Relaxed structures: Si0.34375Ge0.65625/Si0.46875Ge0.40625Sn0.125 on Ge0.9375Sn0.0625(110)

Each layer is strained to the substrate's lattice, and an alloy is one quasirandom cell.

Bulk Si0.34375Ge0.65625, strained in its (110) plane (21 Ge and 11 Si atoms), relaxed in r2SCAN+rVV10:
32
Lattice="8.0681 0 0 0 11.41 0 0 0 7.8" pbc="T T T"
Ge 4.053 0.007 0.944
Si 0.011 5.688 0.947
Si 2.02 4.35 0.971
Ge 6.047 4.297 0.971
Si 4.022 5.696 0.998
Ge 6.051 9.936 0.971
Ge 2.019 9.996 0.97
Ge 8.052 11.39 0.98
Ge 4.063 1.473 2.922
Ge 8.037 1.467 2.916
Ge 2.008 2.891 2.895
Si 6.058 2.868 2.92
Si 4.061 7.127 2.894
Ge 8.041 7.108 2.921
Ge 2.047 8.514 2.921
Si 6.024 8.504 2.915
Ge 4.05 5.715 4.85
Ge 4.049 0.012 4.906
Ge 1.993 4.333 4.88
Ge 6.075 4.272 4.88
Si 8.051 5.71 4.904
Ge 6.047 9.928 4.878
Ge 2.022 9.991 4.879
Ge 8.055 11.397 4.87
Si 4.064 1.471 6.829
Ge 8.039 1.463 6.834
Si 6.026 2.845 6.831
Si 8.04 7.105 6.83
Ge 1.985 8.508 6.828
Si 6.08 8.499 6.833
Ge 2.045 2.868 6.856
Ge 4.061 7.131 6.855

Bulk Si0.46875Ge0.40625Sn0.125, strained in its (110) plane (13 Ge, 15 Si and 4 Sn atoms), relaxed in r2SCAN+rVV10:
32
Lattice="8.0681 0 0 0 11.41 0 0 0 7.9549" pbc="T T T"
Si 4.035 11.249 0.901
Si 2.023 4.328 0.981
Ge 6.048 4.39 1.037
Si 3.981 5.692 1.006
Ge 0.061 5.762 0.984
Ge 1.997 9.969 0.97
Si 6.081 9.956 0.97
Si 0.016 11.365 0.995
Si 0.05 1.412 2.91
Ge 6.176 2.82 2.887
Ge 1.915 2.942 2.931
Si 0.018 7.197 2.946
Ge 4.009 7.168 2.919
Si 6.07 8.5 2.857
Sn 4.006 1.382 2.955
Ge 1.992 8.594 2.986
Sn 6.085 4.371 4.919
Ge 0.131 0.062 4.954
Ge 1.985 4.312 4.993
Ge 3.943 5.805 4.963
Ge 0.094 5.893 4.984
Si 2.008 9.945 5.002
Sn 6.049 9.954 4.988
Si 3.888 11.351 5.078
Si 0.118 1.328 7.017
Si 3.898 1.281 7.002
Sn 6.033 2.693 7.043
Ge 2.014 2.83 7.025
Si 0.032 7.203 6.999
Ge 3.998 7.168 7.025
Si 1.975 8.574 6.966
Si 6.09 8.472 7.082

A superlattice of the two layers (68 Ge, 52 Si and 8 Sn atoms), relaxed in r2SCAN:
128
Lattice="8.0681 0 0 0 11.41 0 0 0 31.5098" pbc="T T T"
Ge 0.021 11.359 0.933
Si 2.017 4.337 0.974
Si 0.04 5.709 0.964
Si 3.985 5.723 1.001
Ge 2.016 9.931 0.981
Ge 6.045 9.938 0.978
Ge 4.004 11.372 0.976
Ge 6.041 4.393 1.098
Ge 4.066 1.477 2.922
Ge 8.031 1.465 2.878
Ge 2.006 2.881 2.898
Si 4.055 7.132 2.909
Ge 8.039 7.106 2.947
Si 6.024 8.512 2.93
Si 6.058 2.888 2.966
Ge 2.038 8.492 2.95
Ge 4.053 0.02 4.913
Ge 1.991 4.328 4.886
Ge 6.076 4.258 4.933
Ge 4.056 5.706 4.859
Si 8.045 5.701 4.923
Ge 6.046 9.928 4.894
Ge 2.02 10.005 4.88
Ge 8.047 11.407 4.859
Si 4.064 1.468 6.844
Ge 8.038 1.461 6.843
Si 8.041 7.106 6.84
Ge 1.984 8.513 6.831
Si 6.081 8.499 6.848
Si 6.024 2.839 6.869
Ge 2.046 2.867 6.869
Ge 4.06 7.131 6.863
Ge 4.053 0.001 8.755
Ge 6.05 4.3 8.788
Si 2.021 4.352 8.784
Si 0.014 5.691 8.755
Si 4.023 5.697 8.811
Ge 6.053 9.929 8.789
Ge 2.019 9.99 8.784
Ge 8.054 11.388 8.799
Ge 4.065 1.479 10.723
Ge 8.041 1.468 10.745
Ge 2.011 2.897 10.715
Si 6.061 2.87 10.723
Si 4.062 7.12 10.713
Ge 8.045 7.097 10.734
Ge 2.049 8.509 10.738
Si 6.027 8.495 10.733
Ge 4.054 0.02 12.703
Ge 2 4.319 12.722
Ge 6.075 4.261 12.678
Ge 4.057 5.717 12.679
Si 8.052 5.698 12.719
Ge 6.044 9.932 12.684
Ge 2.033 9.994 12.693
Ge 8.057 11.393 12.707
Si 6.028 2.829 14.613
Si 8.037 7.14 14.603
Ge 1.984 8.506 14.64
Si 4.08 1.426 14.663
Ge 8.031 1.437 14.705
Ge 2.05 2.826 14.696
Ge 4.075 7.144 14.689
Si 6.096 8.54 14.66
Ge 6.05 4.296 16.513
Si 4.08 11.3 16.47
Si 2.023 4.343 16.579
Ge 0.028 5.742 16.569
Si 4.014 5.666 16.604
Ge 2.001 10.033 16.555
Si 6.088 9.961 16.562
Si 8.048 11.395 16.637
Ge 6.173 2.794 18.428
Si 6.07 8.496 18.439
Si 0.054 1.409 18.542
Ge 1.912 2.952 18.528
Si 0.018 7.2 18.521
Ge 4.017 7.162 18.503
Sn 3.996 1.377 18.56
Ge 2 8.615 18.556
Sn 6.084 4.382 20.447
Ge 0.138 0.054 20.566
Ge 1.984 4.315 20.587
Ge 3.938 5.813 20.554
Ge 0.097 5.902 20.566
Si 2.009 9.93 20.6
Sn 6.049 9.955 20.572
Si 3.882 11.343 20.678
Si 0.118 1.333 22.61
Si 3.902 1.288 22.591
Sn 6.036 2.707 22.593
Ge 2.014 2.833 22.616
Si 0.028 7.201 22.591
Ge 4.001 7.168 22.619
Si 1.975 8.567 22.562
Si 6.089 8.474 22.668
Si 4.037 11.257 24.445
Si 2.023 4.329 24.523
Si 3.982 5.692 24.549
Ge 0.057 5.76 24.531
Ge 1.996 9.976 24.509
Si 6.079 9.961 24.507
Si 0.011 11.368 24.53
Ge 6.045 4.383 24.573
Si 0.046 1.408 26.434
Ge 6.174 2.82 26.439
Si 6.068 8.512 26.396
Sn 4.006 1.374 26.511
Ge 1.912 2.935 26.463
Si 0.013 7.208 26.489
Ge 4.012 7.173 26.456
Ge 1.993 8.598 26.524
Ge 0.131 0.067 28.469
Ge 1.975 4.324 28.506
Sn 6.089 4.375 28.482
Ge 3.938 5.799 28.488
Ge 0.092 5.906 28.527
Si 1.999 9.94 28.545
Sn 6.053 9.951 28.542
Si 3.883 11.343 28.641
Si 3.88 1.33 30.526
Si 0.128 1.358 30.5
Ge 2.008 2.875 30.54
Ge 3.988 7.155 30.548
Si 1.977 8.57 30.51
Sn 6.034 2.706 30.627
Si 0.034 7.166 30.584
Si 6.078 8.431 30.612
